Relaxed crystal structures

GaAl3P4 (P-43m), relaxed in HSE06:
{"group": "P-43m", "cell": {"a": 5.473}, "sites": [["Ga", "1a", 0, 0, 0], ["Al", "3c", 0, 0.5, 0.5], ["P", "4e", 0.2504, 0.2504, 0.2504]]}

KLi2P (Pmmn), relaxed in HSE06:
{"group": "Pmmn", "origin": 2, "cell": {"a": 4.304, "b": 6.531, "c": 6.151}, "sites": [["K", "2a", 0.25, 0.25, 0.0962], ["Li", "4e", 0.25, 0.0571, 0.5925], ["P", "2b", 0.25, 0.75, 0.3463]]}

LiCaP (Pnma), relaxed in HSE06:
{"group": "Pnma", "cell": {"a": 7.056, "b": 4.188, "c": 7.708}, "sites": [["Li", "4c", 0.1467, 0.25, 0.0674], ["Ca", "4c", 0.0148, 0.25, 0.6964], ["P", "4c", 0.2695, 0.25, 0.3969]]}

KLi2P (P6/mmm), relaxed in HSE06:
{"group": "P6/mmm", "cell": {"a": 4.39, "c": 6.259}, "sites": [["P", "1a", 0, 0, 0], ["K", "1b", 0, 0, 0.5], ["Li", "2c", "1/3", "2/3", 0]]}
